Relaxed structures: P63/mmc BN(0001) on R-3m B(10-11)

4 cells of BN(0001) on 1 of B(10-11), with [2-1-10] along [1-210]; the film is strained by +1.6% and −2.2% in the plane and +0.3% along its normal. The learned potential PET-MAD placed the film on the substrate, for up to three pairs of terminations. DFT then relaxed up to 6 Å on each side of the interface, with the rest of the substrate held and the rest of the film rigid, and the same atoms of each slab alone.

The interface (72 B and 24 N atoms), relaxed in r2SCAN+rVV10:
96
Lattice="4.896 0 0 -2.448 4.4025 0 0 0 48" pbc="T T F"
B 2.449 1.077 7.331
B 2.45 2.673 7.379
B -0.899 1.881 7.768
B 0.896 1.88 7.767
B 1.558 0.407 8.626
B 3.336 0.406 8.628
B -1.572 3.313 8.694
B 1.574 3.313 8.692
B -1.005 1.838 9.559
B 1.007 1.838 9.558
B 2.448 0.91 10.043
B 2.448 2.693 10.129
B 0.001 2.365 11.165
B 0 4.169 11.259
B -1.443 3.222 11.742
B 1.443 3.222 11.742
B -0.871 1.752 12.588
B 0.871 1.752 12.588
B 1.577 0.247 12.668
B 3.319 0.247 12.668
B -1.443 3.18 13.515
B 1.443 3.18 13.515
B 0 2.237 14.017
B 0 4.024 14.109
B 2.448 3.739 15.164
B 0 1.123 15.255
B 1.443 0.18 15.757
B 3.453 0.18 15.757
B -1.577 3.114 16.604
B 1.577 3.114 16.604
B -0.871 1.608 16.684
B 0.871 1.608 16.684
B 1.443 0.139 17.531
B 3.453 0.139 17.531
B 2.448 3.599 18.032
B 0 0.988 18.126
B 2.448 0.68 19.174
B 2.448 2.487 19.279
B 1.016 1.532 19.753
B 3.879 1.533 19.753
B 1.579 0.071 20.638
B 3.317 0.071 20.638
B -1.574 2.959 20.713
B 1.574 2.959 20.713
B 0.901 1.483 21.509
B 3.995 1.484 21.509
B 2.448 0.624 22.012
B 2.448 2.339 22.128
N 2.449 2.839 23.777
B 0.001 4.355 23.955
B 2.449 4.35 24.148
B 1.186 2.105 24.163
B 3.712 2.105 24.163
N 0.001 2.876 24.216
N 1.208 0.665 24.298
N 3.69 0.664 24.298
B 1.227 0.619 27.426
B 3.674 0.619 27.426
N 1.227 2.077 27.426
N 3.674 2.077 27.426
B 0.003 2.823 27.426
B 2.451 2.822 27.439
N 0.003 4.278 27.434
N 2.45 4.277 27.434
N 1.225 0.678 30.72
N 3.673 0.678 30.72
B 1.225 2.135 30.72
B 3.673 2.135 30.72
N 0.001 2.879 30.72
N 2.449 2.879 30.72
B 0.001 4.336 30.72
B 2.449 4.336 30.72
B 1.224 0.675 33.966
B 3.672 0.675 33.966
N 1.224 2.132 33.966
N 3.672 2.132 33.966
B 0 2.876 33.966
B 2.448 2.876 33.966
N 0 4.333 33.966
N 2.448 4.333 33.966
N 1.221 0.681 37.316
N 3.669 0.681 37.316
B 1.221 2.138 37.316
B 3.669 2.138 37.316
N -0.003 2.882 37.316
N 2.445 2.882 37.316
B -0.003 4.339 37.316
B 2.445 4.339 37.316
B 1.235 0.656 40.642
B 3.683 0.656 40.642
N 1.235 2.113 40.642
N 3.683 2.113 40.642
B 0.011 2.857 40.642
B 2.459 2.857 40.642
N 0.011 4.314 40.642
N 2.459 4.314 40.642

The strained slab of P63/mmc BN(0001) alone (24 B and 24 N atoms), relaxed in r2SCAN+rVV10:
48
Lattice="4.896 0 0 -2.448 4.4025 0 0 0 30.24" pbc="T T F"
N 1.234 0.698 6.82
N 3.681 0.699 6.82
B 1.234 2.155 6.819
B 3.682 2.156 6.82
N 0.009 2.9 6.82
N 2.458 2.9 6.82
B 0.01 4.357 6.819
B 2.458 4.356 6.819
B 1.23 0.656 10.145
B 3.678 0.656 10.146
N 1.23 2.113 10.145
N 3.679 2.113 10.146
B 0.006 2.858 10.146
B 2.454 2.858 10.146
N 0.006 4.314 10.146
N 2.454 4.315 10.146
N 1.218 0.674 13.499
N 3.667 0.674 13.499
B 1.219 2.131 13.498
B 3.667 2.131 13.498
N -0.005 2.876 13.499
N 2.442 2.876 13.499
B -0.005 4.332 13.498
B 2.442 4.332 13.498
B 1.218 0.671 16.745
B 3.665 0.671 16.745
N 1.217 2.128 16.745
N 3.666 2.128 16.745
B -0.007 2.872 16.745
B 2.442 2.872 16.745
N -0.006 4.329 16.745
N 2.441 4.329 16.745
N 1.214 0.677 20.095
N 3.662 0.677 20.095
B 1.215 2.134 20.094
B 3.663 2.134 20.094
N -0.01 2.878 20.095
N 2.438 2.878 20.095
B -0.009 4.335 20.094
B 2.439 4.335 20.094
B 1.229 0.652 23.421
B 3.677 0.652 23.421
N 1.229 2.109 23.42
N 3.677 2.109 23.42
B 0.005 2.853 23.421
B 2.453 2.853 23.421
N 0.005 4.311 23.42
N 2.453 4.311 23.42
